Relaxed structures from a DFT study of these cases:
- the reaction O-H* + HfCl4 → O-HfCl3* + HCl at a full inhibitor layer of acetic acid (bound by AcOH + OH* → C2H3O2* + H2O; 6.7 per nm²), less one molecule per cell, on amorphous HfO2 with 6.7 OH per nm²
- the reaction [C2H3O2]* + HfCl4 → Cl* + [C2H3O2]HfCl3* at a full inhibitor layer of acetic acid (bound by AcOH + OH* → C2H3O2* + H2O; 6.7 per nm²), less one molecule per cell, on amorphous HfO2 with 6.7 OH per nm²
- the reaction HfCl4 → HfCl3* + Cl* at a full inhibitor layer of acetic acid (bound by AcOH + OH* → C2H3O2* + H2O; 6.7 per nm²), less one molecule per cell, on amorphous HfO2 with 6.7 OH per nm²
- HfCl4 adsorbed on a full inhibitor layer of acetic acid (bound by AcOH + OH* → C2H3O2* + H2O; 6.7 per nm²), less one molecule per cell, on amorphous HfO2 with 6.7 OH per nm²
- the reaction HfCl4 → HfCl3* + Cl* at a full inhibitor layer of acetic acid (bound by AcOH + OH* → C2H3O2* + H2O; 6.7 per nm²) on amorphous HfO2 with 6.7 OH per nm²
- HfCl4 adsorbed on a full inhibitor layer of acetic acid (bound by AcOH + OH* → C2H3O2* + H2O; 6.7 per nm²) on amorphous HfO2 with 6.7 OH per nm²

They can include metastable forms and reference structures, such as a clean host or a free molecule. Learned potentials proposed many of the starting structures, and made any amorphous part.

A slab (C14Cl4H28Hf29O70), relaxed in r2SCAN+rVV10 with the first 49 atoms held:
145
Lattice="11.0452 0 0 -0.3012 10.8186 0 0 0 32.5" pbc="T T F"
H 3.936 6.808 6
O 4.147 7.473 6.655
H 0.503 1.544 7.021
H 2.618 3.776 7.005
O 1.034 0.885 7.479
O 1.971 3.436 7.627
H 6.892 8.544 7.691
O 1.544 9.102 7.869
O 9.528 8.735 8.066
Hf 3.057 7.979 8.209
H 4.377 10.627 8.22
O 2.018 6.307 8.3
O 4.565 9.685 8.312
O 6.901 8.257 8.61
Hf -0.088 9.996 8.559
O 10.165 4.413 8.75
Hf 2.333 1.742 8.914
O 4.261 1.958 8.916
Hf 1.026 4.792 8.981
H 6.879 6.044 8.958
O 9.872 0.572 9.287
O 6.962 5.309 9.578
O 7.571 2.533 9.751
Hf 8.725 8.243 9.782
O 1.72 0.124 9.932
Hf 5.617 9.168 10.042
O 1.548 3.061 10.13
Hf 8.717 4.309 10.109
O 3.958 7.954 10.117
Hf 5.618 2.347 10.356
O 9.403 6.454 10.389
O 10.53 9.066 10.431
O 5.564 0.263 10.567
Hf 8.797 1.012 10.78
O 7.66 9.826 10.836
O 0.983 5.385 10.872
O 5.046 4.194 10.951
O 6.887 7.56 10.973
O 9.74 2.813 11.216
Hf 6.206 5.764 11.69
O 1.466 8.172 11.661
Hf 0.733 10.249 11.7
Hf -0.152 6.857 11.828
Hf 0.517 3.438 11.92
O 7.726 4.499 11.956
O 4.279 2.079 12.061
O 6.846 1.814 12.203
Hf 3.387 7.977 12.179
O 5.192 9.052 12.168
O 9.977 0.18 12.21
O 1.002 1.501 12.329
O 4.175 6.11 12.337
O 2.798 10.156 12.539
O 10.303 5.015 12.586
Hf 5.207 0.303 12.658
Hf 4.013 3.996 12.676
O 9.39 8.089 12.776
Hf 7.391 8.679 12.779
O 2.14 3.892 13.337
O 6.764 6.82 13.471
O 6.684 10.456 13.51
Hf 7.348 3.123 13.694
O 0.398 9.895 13.681
O 5.598 4.131 13.75
Hf 10.712 1.052 13.929
O 0.423 6.829 13.911
O 8.768 1.713 14.226
O 10.956 3.097 14.232
O 3.003 8.096 14.227
O 4.296 0.366 14.518
Hf 10.233 5.086 14.557
Hf 2.204 10.042 14.619
O 8.251 4.634 14.801
Hf 10.122 8.599 14.857
O 7.925 8.741 14.864
O 1.555 1.161 15.035
Hf 7.922 0.121 15.226
O 6.472 1.813 15.243
Hf 1.763 3.169 15.261
O 9.616 10.564 15.276
Hf 7.411 6.631 15.398
O 9.416 6.73 15.397
Hf 1.855 6.853 15.413
O 3.421 5.554 15.526
O 0.837 5.002 15.749
O 0.994 8.676 15.758
O 3.784 2.893 16.015
O 5.629 7.855 16.033
Hf 4.881 1.19 16.246
O 5.793 10.06 16.222
O 6.26 5.215 16.573
C 5.614 8.881 16.731
O 3.015 10.356 16.662
Hf 4.297 4.688 16.985
O 9.707 8.682 17.037
H 6.871 4.787 17.198
O 8.171 0.619 17.313
O 1.089 2.749 17.255
O 7.876 7.425 17.392
H 0.707 0.13 17.639
O 1.982 7.062 17.588
C 2.791 0.118 17.709
C 8.833 8.177 17.777
O 6.157 1.291 18.003
H 1.066 9.399 18.085
C 7.371 0.999 18.212
O 3.445 1.069 18.177
O 2.577 4.091 18.212
C 5.391 8.833 18.212
C 1.189 10.47 18.239
C 1.587 3.304 18.273
O 3.938 6.28 18.301
H 4.354 9.105 18.42
C 2.816 6.848 18.5
Cl 8.862 4.455 18.616
H 5.591 7.843 18.601
O 5.346 3.836 18.682
H 6.017 9.577 18.699
C 8.934 8.491 19.237
H 1.071 10.772 19.278
H 9.328 9.498 19.366
H 0.046 2.486 19.501
C 7.874 1.036 19.62
H 8.935 1.271 19.642
C 0.996 3.002 19.61
H 9.648 7.798 19.689
H 7.983 8.368 19.749
C 5.491 3.628 19.906
C 2.501 7.256 19.9
H 1.663 7.945 19.942
H 7.745 0.041 20.054
H 4.06 2.071 20.07
H 7.313 1.735 20.231
H 1.695 2.367 20.157
H 0.859 3.919 20.181
H 2.225 6.351 20.448
H 3.388 7.666 20.383
O 6.501 4.071 20.538
C 4.476 2.866 20.685
H 3.667 3.561 20.929
Hf 8.357 4.873 20.924
Cl 10.48 5.924 21.289
H 4.901 2.492 21.613
Cl 7.157 6.701 21.806
Cl 8.836 3.088 22.357

A slab (C14Cl4H28Hf29O70), relaxed in r2SCAN+rVV10 with the first 49 atoms held:
145
Lattice="11.0452 0 0 -0.3012 10.8186 0 0 0 32.5" pbc="T T F"
H 3.936 6.808 6
O 4.147 7.473 6.655
H 0.503 1.544 7.021
H 2.618 3.776 7.005
O 1.034 0.885 7.479
O 1.971 3.436 7.627
H 6.892 8.544 7.691
O 1.544 9.102 7.869
O 9.528 8.735 8.066
Hf 3.057 7.979 8.209
H 4.377 10.627 8.22
O 2.018 6.307 8.3
O 4.565 9.685 8.312
O 6.901 8.257 8.61
Hf -0.088 9.996 8.559
O 10.165 4.413 8.75
Hf 2.333 1.742 8.914
O 4.261 1.958 8.916
Hf 1.026 4.792 8.981
H 6.879 6.044 8.958
O 9.872 0.572 9.287
O 6.962 5.309 9.578
O 7.571 2.533 9.751
Hf 8.725 8.243 9.782
O 1.72 0.124 9.932
Hf 5.617 9.168 10.042
O 1.548 3.061 10.13
Hf 8.717 4.309 10.109
O 3.958 7.954 10.117
Hf 5.618 2.347 10.356
O 9.403 6.454 10.389
O 10.53 9.066 10.431
O 5.564 0.263 10.567
Hf 8.797 1.012 10.78
O 7.66 9.826 10.836
O 0.983 5.385 10.872
O 5.046 4.194 10.951
O 6.887 7.56 10.973
O 9.74 2.813 11.216
Hf 6.206 5.764 11.69
O 1.466 8.172 11.661
Hf 0.733 10.249 11.7
Hf -0.152 6.857 11.828
Hf 0.517 3.438 11.92
O 7.726 4.499 11.956
O 4.279 2.079 12.061
O 6.846 1.814 12.203
Hf 3.387 7.977 12.179
O 5.192 9.052 12.168
O 9.976 0.18 12.211
O 1.001 1.5 12.329
O 4.175 6.109 12.338
O 2.798 10.156 12.539
O 10.304 5.014 12.585
Hf 5.207 0.303 12.658
Hf 4.013 3.996 12.676
O 9.391 8.089 12.775
Hf 7.39 8.68 12.779
O 2.14 3.891 13.337
O 6.764 6.82 13.47
O 6.683 10.457 13.511
Hf 7.348 3.121 13.695
O 0.398 9.895 13.68
O 5.598 4.128 13.753
Hf 10.712 1.052 13.929
O 0.425 6.828 13.909
O 8.767 1.712 14.228
O 10.956 3.096 14.232
O 3.005 8.096 14.228
O 4.296 0.367 14.519
Hf 10.234 5.085 14.557
Hf 2.204 10.041 14.619
O 8.252 4.633 14.801
Hf 10.122 8.6 14.856
O 7.924 8.741 14.863
O 1.555 1.161 15.035
Hf 7.922 0.119 15.228
O 6.472 1.813 15.247
Hf 1.764 3.169 15.26
O 9.617 10.564 15.277
Hf 7.413 6.628 15.395
O 9.417 6.73 15.392
Hf 1.856 6.853 15.412
O 3.42 5.549 15.524
O 0.837 5.002 15.75
O 0.994 8.675 15.756
O 3.783 2.889 16.019
O 5.635 7.852 16.036
Hf 4.883 1.186 16.249
O 5.79 10.057 16.22
O 6.261 5.213 16.566
C 5.626 8.878 16.735
O 3.015 10.355 16.665
Hf 4.299 4.684 16.982
O 9.708 8.676 17.035
H 6.868 4.777 17.188
O 8.165 0.607 17.314
O 1.095 2.751 17.254
O 7.887 7.408 17.393
H 0.705 0.155 17.637
O 1.996 7.072 17.584
C 2.789 0.117 17.71
C 8.856 8.142 17.779
O 6.153 1.274 18.014
H 1.045 9.41 18.062
C 7.363 0.967 18.221
O 3.444 1.065 18.182
O 2.582 4.092 18.215
C 5.441 8.831 18.22
C 1.18 10.477 18.231
C 1.593 3.302 18.274
O 3.946 6.277 18.298
C 2.833 6.862 18.495
H 4.448 9.212 18.473
Cl 8.925 4.457 18.599
H 5.56 7.823 18.596
O 5.376 3.841 18.671
H 6.161 9.499 18.688
C 9.006 8.392 19.248
H 1.063 10.767 19.273
H 9.428 9.382 19.411
H 0.044 2.491 19.493
C 7.872 0.965 19.627
C 1.003 2.989 19.609
H 9.718 7.664 19.643
H 8.876 1.384 19.66
H 8.07 8.262 19.786
C 5.509 3.594 19.89
C 2.519 7.285 19.89
H 1.814 8.112 19.91
H 7.648 10.747 19.961
H 4.023 2.111 20.109
H 1.69 2.329 20.141
H 0.885 3.897 20.2
H 7.214 1.498 20.303
H 2.035 6.435 20.381
H 3.431 7.515 20.439
O 6.581 3.88 20.508
C 4.409 2.962 20.668
H 3.6 3.691 20.749
Hf 8.397 4.766 20.915
Cl 10.477 5.875 21.354
H 4.747 2.678 21.661
Cl 7.112 6.552 21.759
Cl 8.926 2.975 22.326

A slab (C14H28Hf28O70), relaxed in r2SCAN+rVV10 with the first 49 atoms held:
140
Lattice="11.0452 0 0 -0.3012 10.8186 0 0 0 30" pbc="T T F"
H 3.936 6.808 6
O 4.147 7.473 6.655
H 0.503 1.544 7.021
H 2.618 3.776 7.005
O 1.034 0.885 7.479
O 1.971 3.436 7.627
H 6.892 8.544 7.691
O 1.544 9.102 7.87
O 9.528 8.735 8.066
Hf 3.057 7.979 8.209
H 4.377 10.627 8.22
O 2.018 6.307 8.3
O 4.565 9.685 8.312
O 6.901 8.257 8.61
Hf -0.088 9.996 8.559
O 10.165 4.413 8.75
Hf 2.333 1.742 8.914
O 4.261 1.958 8.916
Hf 1.026 4.792 8.981
H 6.879 6.044 8.958
O 9.872 0.572 9.287
O 6.962 5.309 9.578
O 7.571 2.533 9.751
Hf 8.725 8.243 9.782
O 1.72 0.124 9.932
Hf 5.617 9.168 10.042
O 1.548 3.061 10.13
Hf 8.717 4.309 10.109
O 3.958 7.954 10.117
Hf 5.618 2.347 10.356
O 9.403 6.454 10.389
O 10.53 9.066 10.431
O 5.564 0.263 10.567
Hf 8.797 1.012 10.78
O 7.66 9.826 10.836
O 0.983 5.385 10.872
O 5.046 4.194 10.951
O 6.887 7.56 10.973
O 9.74 2.813 11.216
Hf 6.206 5.764 11.69
O 1.466 8.172 11.661
Hf 0.733 10.249 11.7
Hf -0.152 6.857 11.828
Hf 0.517 3.438 11.92
O 7.726 4.499 11.956
O 4.279 2.079 12.061
O 6.846 1.814 12.203
Hf 3.387 7.977 12.179
O 5.192 9.052 12.168
O 9.958 0.171 12.235
O 0.985 1.478 12.311
O 4.179 6.113 12.328
O 10.297 5.02 12.575
O 2.803 10.151 12.556
Hf 5.203 0.307 12.664
Hf 4.012 4.016 12.679
O 9.407 8.088 12.791
Hf 7.402 8.696 12.773
O 2.119 3.814 13.241
O 6.764 6.839 13.46
O 6.682 10.456 13.524
Hf 7.35 3.112 13.686
O 5.615 4.137 13.736
O 0.408 9.893 13.695
Hf 10.747 1.058 13.942
O 0.449 6.812 13.918
O 8.794 1.72 14.233
O -0.072 3.107 14.221
O 3.005 8.064 14.244
O 4.327 0.337 14.542
Hf 10.209 5.079 14.543
Hf 2.219 10.049 14.636
O 8.24 4.643 14.799
Hf 10.127 8.618 14.87
O 7.951 8.763 14.862
O 1.611 1.198 15.008
Hf 7.946 0.136 15.225
O 6.477 1.807 15.203
Hf 1.806 3.261 15.215
O 3.21 5.212 15.198
O 9.647 10.575 15.319
Hf 7.415 6.625 15.367
O 9.425 6.742 15.381
Hf 1.827 6.823 15.418
O 0.76 4.983 15.775
O 1.015 8.673 15.776
O 5.663 7.935 15.974
O 3.835 2.88 16.099
Hf 4.917 1.194 16.265
O 5.862 10.116 16.347
O 6.17 5.261 16.454
C 5.659 8.897 16.749
O 3.033 10.38 16.69
Hf 4.237 4.761 16.818
O 9.684 8.625 17.121
O 1.142 2.757 17.249
H 6.731 4.935 17.25
O 8.204 0.786 17.277
O 3.392 6.7 17.378
O 7.885 7.303 17.384
H 0.761 0.209 17.648
O 1.236 6.886 17.689
C 2.846 0.135 17.759
C 8.905 7.941 17.813
O 6.224 1.563 17.971
O 2.543 4.261 18.089
H 1.055 9.466 18.13
C 7.448 1.29 18.15
C 1.58 3.444 18.203
C 2.366 6.821 18.183
C 5.446 8.751 18.226
O 3.546 1.03 18.263
C 1.217 10.535 18.269
H 5.448 7.706 18.52
H 4.499 9.223 18.494
O 7.275 4.526 18.632
H 6.236 9.3 18.742
O 5.049 4.545 18.819
H 1.393 0.036 19.302
C 6.237 4.49 19.311
C 9.158 7.834 19.295
H 8.514 2.563 19.439
C 8.055 1.573 19.492
C 0.915 3.343 19.541
H 9.388 6.79 19.521
H 0.305 2.446 19.6
C 2.617 6.92 19.649
H 9.986 8.471 19.597
H 8.832 0.841 19.708
H 0.266 4.217 19.652
H 8.253 8.088 19.849
H 3.333 6.151 19.939
H 3.059 7.895 19.869
H 1.685 6.817 20.198
H 7.295 1.587 20.269
H 1.66 3.37 20.334
C 6.31 4.388 20.812
H 5.705 3.545 21.148
H 7.337 4.278 21.149
H 5.877 5.29 21.249

A slab (C14H28Hf28O70), relaxed in r2SCAN+rVV10 with the first 49 atoms held:
140
Lattice="11.0452 0 0 -0.3012 10.8186 0 0 0 30" pbc="T T F"
H 3.936 6.808 6
O 4.147 7.473 6.655
H 0.503 1.544 7.021
H 2.618 3.776 7.005
O 1.034 0.885 7.479
O 1.971 3.436 7.627
H 6.892 8.544 7.691
O 1.544 9.102 7.87
O 9.528 8.735 8.066
Hf 3.057 7.979 8.209
H 4.377 10.627 8.22
O 2.018 6.307 8.3
O 4.565 9.685 8.312
O 6.901 8.257 8.61
Hf -0.088 9.996 8.559
O 10.165 4.413 8.75
Hf 2.333 1.742 8.914
O 4.261 1.958 8.916
Hf 1.026 4.792 8.981
H 6.879 6.044 8.958
O 9.872 0.572 9.287
O 6.962 5.309 9.578
O 7.571 2.533 9.751
Hf 8.725 8.243 9.782
O 1.72 0.124 9.932
Hf 5.617 9.168 10.042
O 1.548 3.061 10.13
Hf 8.717 4.309 10.109
O 3.958 7.954 10.117
Hf 5.618 2.347 10.356
O 9.403 6.454 10.389
O 10.53 9.066 10.431
O 5.564 0.263 10.567
Hf 8.797 1.012 10.78
O 7.66 9.826 10.836
O 0.983 5.385 10.872
O 5.046 4.194 10.951
O 6.887 7.56 10.973
O 9.74 2.813 11.216
Hf 6.206 5.764 11.69
O 1.466 8.172 11.661
Hf 0.733 10.249 11.7
Hf -0.152 6.857 11.828
Hf 0.517 3.438 11.92
O 7.726 4.499 11.956
O 4.279 2.079 12.061
O 6.846 1.814 12.203
Hf 3.387 7.977 12.179
O 5.192 9.052 12.168
O 9.975 0.177 12.215
O 1 1.496 12.328
O 4.173 6.111 12.334
O 2.801 10.161 12.546
O 10.298 5.014 12.573
Hf 5.199 0.302 12.662
Hf 4.012 4 12.678
O 9.395 8.093 12.783
Hf 7.391 8.681 12.78
O 2.133 3.883 13.324
O 6.76 6.823 13.467
O 6.682 10.456 13.508
Hf 7.348 3.115 13.693
O 5.604 4.131 13.741
O 0.402 9.894 13.685
Hf 10.721 1.05 13.934
O 0.429 6.82 13.898
O 8.775 1.706 14.224
O 10.957 3.097 14.222
O 3.005 8.104 14.229
O 4.302 0.371 14.533
Hf 10.23 5.08 14.543
Hf 2.209 10.05 14.631
O 8.256 4.63 14.792
Hf 10.118 8.604 14.86
O 7.929 8.744 14.87
O 1.56 1.17 15.038
Hf 7.929 0.118 15.221
O 6.48 1.817 15.251
Hf 1.773 3.188 15.258
O 9.629 10.56 15.297
O 3.377 5.509 15.441
Hf 7.409 6.602 15.388
O 9.422 6.73 15.381
Hf 1.849 6.845 15.388
O 0.811 4.999 15.756
O 0.988 8.674 15.762
O 3.779 2.886 16.002
O 5.662 7.86 16.06
O 5.806 10.066 16.214
Hf 4.894 1.201 16.263
O 6.245 5.202 16.511
C 5.674 8.893 16.744
O 3.032 10.361 16.684
Hf 4.307 4.697 16.936
O 9.697 8.613 17.12
H 6.848 4.729 17.166
O 8.203 0.629 17.292
O 1.076 2.749 17.262
O 7.917 7.267 17.407
H 0.723 0.141 17.642
O 1.943 7.036 17.572
C 2.811 0.135 17.729
C 8.921 7.932 17.823
O 6.184 1.234 18.032
O 2.533 4.182 18.13
H 1.084 9.418 18.113
C 7.406 0.976 18.207
O 3.461 1.086 18.197
C 1.561 3.385 18.236
O 3.965 6.357 18.209
C 5.573 8.866 18.24
C 1.203 10.492 18.253
C 2.823 6.859 18.446
O 5.237 3.793 18.614
O 7.443 4.102 18.558
H 5.545 7.851 18.612
H 4.694 9.432 18.558
H 6.442 9.39 18.641
C 6.386 3.924 19.18
C 9.175 7.864 19.309
H 1.08 10.809 19.287
H 9.513 6.852 19.544
C 7.974 1.062 19.593
H 0.212 2.407 19.58
C 0.942 3.212 19.588
H 9.933 8.584 19.609
H 8.695 0.259 19.744
H 8.506 2.013 19.671
H 0.443 4.146 19.86
C 2.531 7.253 19.862
H 8.247 8.023 19.86
H 1.55 7.712 19.952
H 3.305 7.935 20.218
H 7.188 1.032 20.344
H 1.725 3.023 20.322
H 2.587 6.355 20.479
C 6.362 3.882 20.685
H 5.77 3.031 21.023
H 5.855 4.784 21.038
H 7.366 3.848 21.099

A slab (C14H28Hf28O70), relaxed in r2SCAN+rVV10 with the first 49 atoms held:
140
Lattice="11.0452 0 0 -0.3012 10.8186 0 0 0 30" pbc="T T F"
H 3.936 6.808 6
O 4.147 7.473 6.655
H 0.503 1.544 7.021
H 2.618 3.776 7.005
O 1.034 0.885 7.479
O 1.971 3.436 7.627
H 6.892 8.544 7.691
O 1.544 9.102 7.87
O 9.528 8.735 8.066
Hf 3.057 7.979 8.209
H 4.377 10.627 8.22
O 2.018 6.307 8.3
O 4.565 9.685 8.312
O 6.901 8.257 8.61
Hf -0.088 9.996 8.559
O 10.165 4.413 8.75
Hf 2.333 1.742 8.914
O 4.261 1.958 8.916
Hf 1.026 4.792 8.981
H 6.879 6.044 8.958
O 9.872 0.572 9.287
O 6.962 5.309 9.578
O 7.571 2.533 9.751
Hf 8.725 8.243 9.782
O 1.72 0.124 9.932
Hf 5.617 9.168 10.042
O 1.548 3.061 10.13
Hf 8.717 4.309 10.109
O 3.958 7.954 10.117
Hf 5.618 2.347 10.356
O 9.403 6.454 10.389
O 10.53 9.066 10.431
O 5.564 0.263 10.567
Hf 8.797 1.012 10.78
O 7.66 9.826 10.836
O 0.983 5.385 10.872
O 5.046 4.194 10.951
O 6.887 7.56 10.973
O 9.74 2.813 11.216
Hf 6.206 5.764 11.69
O 1.466 8.172 11.661
Hf 0.733 10.249 11.7
Hf -0.152 6.857 11.828
Hf 0.517 3.438 11.92
O 7.726 4.499 11.956
O 4.279 2.079 12.061
O 6.846 1.814 12.203
Hf 3.387 7.977 12.179
O 5.192 9.052 12.168
O 9.952 0.156 12.224
O 1 1.452 12.315
O 4.203 6.088 12.35
O 10.28 5.03 12.544
O 2.818 10.159 12.543
Hf 5.179 0.285 12.68
Hf 3.989 3.99 12.731
O 9.399 8.078 12.79
Hf 7.403 8.68 12.766
O 2.124 3.809 13.281
O 6.788 6.8 13.453
O 6.691 10.442 13.521
Hf 7.405 3.063 13.7
O 0.418 9.859 13.681
Hf 10.715 1.032 13.919
O 0.446 6.814 13.867
O 5.56 4.046 14.01
O 10.947 3.094 14.054
O 8.767 1.686 14.246
O 3.051 8.11 14.208
Hf 10.259 5.059 14.51
O 4.346 0.316 14.565
Hf 2.234 10.045 14.634
O 8.286 4.63 14.716
Hf 10.178 8.596 14.868
O 7.971 8.726 14.86
O 3.428 5.443 15.024
O 1.509 1.087 15.059
Hf 7.933 0.068 15.246
O 6.518 1.759 15.333
Hf 1.67 3.093 15.309
Hf 1.908 6.797 15.307
O 9.635 10.537 15.281
Hf 7.519 6.671 15.363
O 9.51 6.712 15.436
O 3.701 2.717 15.66
O 0.867 5 15.684
O 1.047 8.611 15.766
O 5.638 7.764 15.856
Hf 4.746 4.437 15.977
O 5.784 9.95 16.202
Hf 4.926 1.149 16.372
O 10.852 2.669 16.609
O 6.505 5.298 16.565
C 5.499 8.757 16.595
O 3.014 10.367 16.678
O 9.774 8.645 17.118
H 6.95 4.82 17.31
O 8.233 0.393 17.362
O 2.28 6.756 17.416
O 7.884 7.459 17.388
O 5.296 3.049 17.556
O 1.702 3.175 17.558
H 0.418 10.747 17.633
C 0.458 2.933 17.659
C 2.811 0.07 17.766
O 3.907 5.276 17.798
C 8.914 8.073 17.819
H 3.908 8.358 17.922
C 4.979 8.556 17.986
O 6.196 0.775 18.186
C 2.953 6.001 18.174
H 1.172 9.297 18.203
C 7.435 0.593 18.317
O 3.472 0.986 18.277
C 1.219 10.383 18.287
H 5.47 7.674 18.398
H 5.14 9.431 18.61
C 5.855 3.352 18.713
O 6.942 3.917 18.775
H 9.752 3.107 18.863
C 10.823 2.958 18.99
C 9.095 8.064 19.317
H 1.061 10.734 19.304
H -0.055 1.999 19.486
H 0.209 3.737 19.618
C 2.613 6.046 19.634
H 9.275 7.033 19.631
H 9.931 8.691 19.618
H 8.996 0.21 19.739
C 7.996 0.634 19.711
H 4.004 3.177 19.738
H 1.53 6.042 19.754
H 8.176 8.388 19.806
C 5.061 3.002 19.931
H 8.039 1.68 20.023
H 2.981 6.992 20.04
H 5.163 1.931 20.111
H 3.07 5.223 20.175
H 7.331 0.111 20.399
H 5.422 3.565 20.79

A slab (C14Cl3H27Hf29O70), relaxed in r2SCAN+rVV10 with the first 49 atoms held:
143
Lattice="11.0452 0 0 -0.3012 10.8186 0 0 0 32.5" pbc="T T F"
H 3.936 6.808 6
O 4.147 7.473 6.655
H 0.503 1.544 7.021
H 2.618 3.776 7.005
O 1.034 0.885 7.479
O 1.971 3.436 7.627
H 6.892 8.544 7.691
O 1.544 9.102 7.869
O 9.528 8.735 8.066
Hf 3.057 7.979 8.209
H 4.377 10.627 8.22
O 2.018 6.307 8.3
O 4.565 9.685 8.312
O 6.901 8.257 8.61
Hf -0.088 9.996 8.559
O 10.165 4.413 8.75
Hf 2.333 1.742 8.914
O 4.261 1.958 8.916
Hf 1.026 4.792 8.981
H 6.879 6.044 8.958
O 9.872 0.572 9.287
O 6.962 5.309 9.578
O 7.571 2.533 9.751
Hf 8.725 8.243 9.782
O 1.72 0.124 9.932
Hf 5.617 9.168 10.042
O 1.548 3.061 10.13
Hf 8.717 4.309 10.109
O 3.958 7.954 10.117
Hf 5.618 2.347 10.356
O 9.403 6.454 10.389
O 10.53 9.066 10.431
O 5.564 0.263 10.567
Hf 8.797 1.012 10.78
O 7.66 9.826 10.836
O 0.983 5.385 10.872
O 5.046 4.194 10.951
O 6.887 7.56 10.973
O 9.74 2.813 11.216
Hf 6.206 5.764 11.69
O 1.466 8.172 11.661
Hf 0.733 10.249 11.7
Hf -0.152 6.857 11.828
Hf 0.517 3.438 11.92
O 7.726 4.499 11.956
O 4.279 2.079 12.061
O 6.846 1.814 12.203
Hf 3.387 7.977 12.179
O 5.192 9.052 12.168
O 9.978 0.18 12.211
O 1.001 1.498 12.323
O 4.174 6.108 12.333
O 2.807 10.171 12.536
O 10.322 5.015 12.618
Hf 5.194 0.303 12.656
Hf 4.017 3.996 12.689
O 9.383 8.09 12.779
Hf 7.382 8.683 12.779
O 2.149 3.873 13.329
O 6.719 6.834 13.483
O 6.687 10.453 13.506
Hf 7.352 3.12 13.683
O 0.41 9.89 13.673
O 5.594 4.122 13.788
Hf 10.729 1.057 13.929
O 0.407 6.849 13.917
O 8.784 1.725 14.221
O -0.073 3.094 14.248
O 3.021 8.129 14.219
O 4.31 0.391 14.525
Hf 10.227 5.068 14.602
Hf 2.212 10.058 14.623
O 8.18 4.74 14.654
Hf 10.137 8.582 14.823
O 7.93 8.708 14.88
O 1.571 1.154 15.024
Hf 7.938 0.128 15.211
O 9.623 10.543 15.25
O 6.511 1.82 15.258
Hf 1.794 3.165 15.282
O 3.541 5.664 15.43
Hf 7.415 6.606 15.367
O 9.423 6.732 15.436
Hf 1.89 6.858 15.394
O 0.909 5.016 15.697
O 0.99 8.677 15.75
O 3.843 2.933 15.937
Hf 4.905 1.223 16.246
O 5.793 10.066 16.178
O 5.821 7.849 16.277
O 3.041 10.357 16.659
C 5.683 8.958 16.827
Hf 4.44 4.77 16.866
O 6.447 5.308 16.893
O 9.701 8.723 17.083
O 8.213 0.49 17.301
O 1.146 2.646 17.263
Cl 9.261 3.853 17.257
O 2.012 7.088 17.549
H 0.766 0.113 17.684
C 2.85 0.105 17.726
O 8.23 7.154 17.697
O 2.485 4.298 17.837
O 6.242 1.255 18.003
C 9.096 8.112 17.958
C 1.659 3.398 18.144
H 1.143 9.387 18.139
C 7.443 0.915 18.206
O 3.527 1.041 18.198
O 3.994 6.315 18.195
C 5.456 9.044 18.299
C 1.257 10.461 18.278
C 2.852 6.814 18.441
O 4.816 3.539 18.621
Hf 7.734 5.283 18.573
H 4.857 9.907 18.579
H 5.07 8.114 18.692
H 6.444 9.18 18.754
H 1.152 10.776 19.315
O 6.86 3.63 19.444
C 9.337 8.477 19.387
H 9.738 9.486 19.424
C 5.634 3.303 19.534
C 8.009 0.983 19.589
C 1.301 3.179 19.575
H 8.609 1.891 19.669
H 0.297 2.77 19.661
H 8.665 0.132 19.751
H 10.08 7.785 19.789
C 2.503 7.12 19.862
H 2.024 2.457 19.967
H 2.368 8.197 19.978
H 8.443 8.358 19.999
H 1.383 4.101 20.143
H 1.542 6.652 20.088
Cl 9.597 5.3 20.152
Cl 6.397 6.463 20.232
H 7.228 1.013 20.342
H 4.667 1.704 20.509
H 3.279 6.769 20.537
C 5.141 2.649 20.78
H 4.367 3.291 21.205
H 5.935 2.506 21.506
